Relaxed surfaces of LiMgH3 (Pnma)

Miller indices refer to the conventional cell with roughly a = 5.2 Å, b = 7.3 Å, c = 5.0 Å. A slab's termination, or an adsorbate's site, needn't be the most stable one. Unless it was free, the lattice is the bulk crystal's, which may come from another functional.

A (010) slab (24 H, 8 Li and 8 Mg atoms), relaxed in r2SCAN with the first 14 atoms held:
40
Lattice="4.9441 0 0 0 5.1323 0 0 0 27.6069" pbc="T T F"
H 0.867 1.639 12.132
H 1.605 4.205 12.132
Mg 0 0 12.638
Mg 2.472 2.566 12.638
H 3.339 0.927 13.144
H 4.077 3.494 13.144
H 0.654 0.371 14.463
Li 4.917 2.355 14.463
H 1.818 2.937 14.463
Li 2.499 4.921 14.463
H 3.339 0.927 15.783
H 4.077 3.494 15.783
Mg 0 0 16.289
Mg 2.472 2.566 16.289
H 0.603 0.454 7.243
H 1.869 3.02 7.243
Li 0.239 2.262 7.467
Li 2.233 4.829 7.467
H 3.302 0.917 8.476
H 4.115 3.483 8.476
Mg 4.906 0.008 8.98
Mg 2.51 2.574 8.98
H 0.827 1.713 9.466
H 1.645 4.279 9.466
Li 2.451 0.217 10.822
H 3.124 2.201 10.817
Li 0.021 2.783 10.822
H 4.292 4.767 10.817
H 0.887 1.623 16.831
H 1.585 4.189 16.831
H 3.188 2.184 18.103
H 4.228 4.75 18.103
Li 2.318 0.219 18.206
Li 0.154 2.785 18.206
H 0.989 1.479 19.483
H 1.483 4.045 19.483
Mg 2.622 2.552 19.891
Mg 4.794 5.118 19.891
H 3.343 0.955 20.521
H 4.074 3.521 20.521

A (120) slab (48 H, 16 Li and 16 Mg atoms), relaxed in r2SCAN with the first 32 atoms held:
80
Lattice="4.9441 0 0 0 12.5977 0 0 0 25.8094" pbc="T T F"
Mg 2.472 4.156 10.673
Mg 2.472 10.454 10.673
Li 2.445 7.477 10.795
H 4.077 11.504 10.798
H 0.654 1.308 10.888
H 1.605 5.784 11.211
H 4.077 4.618 11.623
H 3.126 9.094 11.946
Li 4.917 2.925 12.039
H 1.605 11.496 12.035
Mg 0 6.247 12.161
Mg 0 12.545 12.161
H 3.339 0.997 12.286
Li 0.027 9.568 12.283
H 1.818 3.399 12.376
H 0.867 7.875 12.699
H 3.339 6.709 13.111
H 4.291 11.185 13.433
H 0.867 0.99 13.523
Li 2.499 5.016 13.526
Mg 2.472 2.039 13.649
Mg 2.472 8.337 13.649
H 4.077 3.088 13.774
Li 2.445 11.659 13.771
H 0.654 5.49 13.864
H 1.605 9.966 14.186
H 4.077 8.8 14.598
H 3.126 0.678 14.921
H 1.605 3.08 15.011
Li 4.917 7.107 15.014
Mg 0 4.13 15.136
Mg 0 10.428 15.136
H 2.663 11.22 6.683
H 1.506 4.996 7.177
Li 2.435 9.635 7.528
H 4.252 2.927 7.631
H 3.822 7.446 7.579
Mg 2.572 12.553 7.831
H 0.674 9.632 7.944
H 1.674 1.546 7.969
Li 2.479 3.273 7.978
Mg 2.525 6.244 8.042
Li 0.036 4.498 8.198
H 4.275 0.203 8.53
H 3.347 4.9 9.02
Mg 0.031 1.898 9.054
H 1.523 7.286 9.106
Mg 4.882 8.32 9.071
H 3.377 9.621 9.195
Li 0.042 11.046 9.157
H 1.043 3.581 9.472
H 1.819 11.88 9.456
H 3.344 2.438 10.092
H 4.202 7.147 10.455
H 0.834 9.467 10.49
Li 2.47 0.804 10.703
Li 4.942 1.182 15.107
H 3.306 5.117 15.32
H 1.729 7.437 15.355
H 0.872 12.146 15.717
H 3.515 11.002 16.337
H 4.291 2.704 16.353
H 0.905 4.963 16.614
Li 2.514 3.538 16.652
Mg 2.41 6.264 16.739
H 3.995 7.298 16.704
Mg 2.503 0.089 16.756
H 0.875 9.684 16.789
H 1.803 1.784 17.28
Li 2.509 10.086 17.611
H 4.146 0.441 17.84
Mg 0.053 8.34 17.768
Li 0.007 11.311 17.832
H 3.146 4.952 17.866
Mg 0.1 2.031 17.979
H 1.35 7.138 18.23
H 1.78 11.657 18.179
Li 4.907 4.949 18.281
H 3.978 9.588 18.632
H 0.191 3.364 19.126

A (100) slab (36 H, 12 Li and 12 Mg atoms), relaxed in r2SCAN with the first 24 atoms held:
60
Lattice="4.9441 0 0 0 7.3034 0 0 0 29.0056" pbc="T T F"
H 4.077 0.506 11.581
H 4.077 3.146 11.581
H 1.605 4.158 12.292
H 1.605 6.797 12.292
H 4.291 5.478 12.849
Li 2.499 1.826 13.009
Mg 0 0 13.22
Mg 0 3.652 13.22
Li 2.445 5.478 13.431
H 0.654 1.826 13.591
H 3.339 0.506 14.147
H 3.339 3.146 14.147
H 0.867 4.158 14.858
H 0.867 6.797 14.858
H 3.126 5.478 15.415
Li 4.917 1.826 15.575
Mg 2.472 0 15.786
Mg 2.472 3.652 15.786
Li 0.027 5.478 15.997
H 1.818 1.826 16.157
H 4.077 0.506 16.713
H 4.077 3.146 16.713
H 1.605 4.158 17.425
H 1.605 6.797 17.425
H 1.42 3.825 7.055
H 1.42 7.131 7.055
Li 2.305 5.478 7.272
H 4.142 5.478 7.651
Li 2.174 1.826 7.98
Mg 4.912 3.768 8.225
Mg 4.912 7.187 8.225
H 0.429 1.826 8.507
H 3.257 0.5 8.909
H 3.257 3.152 8.909
H 0.811 4.15 9.821
H 0.811 6.805 9.821
H 3.203 5.478 10.367
Li 0.028 1.826 10.509
Mg 2.496 3.7 10.619
Mg 2.496 7.255 10.619
H 1.865 1.826 10.983
Li 0.043 5.478 10.973
Li 2.515 1.826 18.032
H 4.337 5.478 18.022
Mg 0.024 0.048 18.386
Mg 0.024 3.603 18.386
Li 2.5 5.478 18.497
H 0.731 1.826 18.638
H 3.283 0.498 19.185
H 3.283 3.153 19.185
H 0.785 4.152 20.096
H 0.785 6.803 20.096
H 2.902 5.478 20.499
Mg 2.44 0.116 20.781
Mg 2.44 3.536 20.781
Li 4.646 5.478 21.025
H 1.67 1.826 21.355
Li 4.777 1.826 21.734
H 3.892 0.173 21.951
H 3.892 3.479 21.951

A (101) slab (36 H, 12 Li and 12 Mg atoms), relaxed in r2SCAN with the first 20 atoms held:
60
Lattice="7.1263 0 0 0 7.3034 0 0 0 24.1156" pbc="T T F"
Li 1.981 5.478 10.721
Li 5.507 5.478 10.76
H 0.845 0.506 10.868
H 0.845 3.146 10.868
H 3.384 4.158 10.906
H 3.384 6.797 10.906
Li 5.848 1.826 11.013
Li 2.247 1.826 11.052
H 4.149 1.826 11.939
H 5.744 4.158 12.154
H 5.744 6.797 12.154
H 1.12 5.478 12.453
Mg 0.399 0 12.667
Mg 3.962 0 12.667
Mg 0.399 3.652 12.667
Mg 3.962 3.652 12.667
H 6.805 1.826 12.88
H 2.181 0.506 13.179
H 2.181 3.146 13.179
H 3.776 5.478 13.395
H 4.086 0.52 7.312
H 4.086 3.131 7.312
H 6.944 4.181 7.334
H 6.944 6.774 7.334
Li 5.689 5.478 7.411
Li 1.256 5.478 7.508
Li 2.636 1.826 7.55
Li 5.489 1.826 7.615
H 0.536 1.826 8.285
H 2.034 4.179 8.641
H 2.034 6.777 8.641
H 4.554 5.478 8.894
Mg 0.28 0.081 9.083
Mg 0.28 3.57 9.083
Mg 3.815 3.686 9.105
Mg 3.815 7.269 9.105
H 3.139 1.826 9.377
H 5.61 0.536 9.578
H 5.61 3.115 9.578
H 0.07 5.478 9.75
Li 5.613 5.478 14.229
H 4.632 0.476 14.382
H 4.632 3.175 14.382
Li 2.14 5.478 14.409
H 7.065 4.167 14.463
H 7.065 6.788 14.463
Li 5.987 1.826 14.61
Li 2.286 1.826 14.744
H 0.649 1.826 15.729
H 2.285 4.011 15.801
H 2.285 6.944 15.801
H 4.595 5.478 15.943
Mg 4.155 0.038 16.142
Mg 4.155 3.614 16.142
Mg 0.389 3.79 16.251
Mg 0.389 7.165 16.251
H 3.497 1.826 16.408
H 5.837 0.406 16.857
H 5.837 3.245 16.857
H 0.424 5.478 17.051
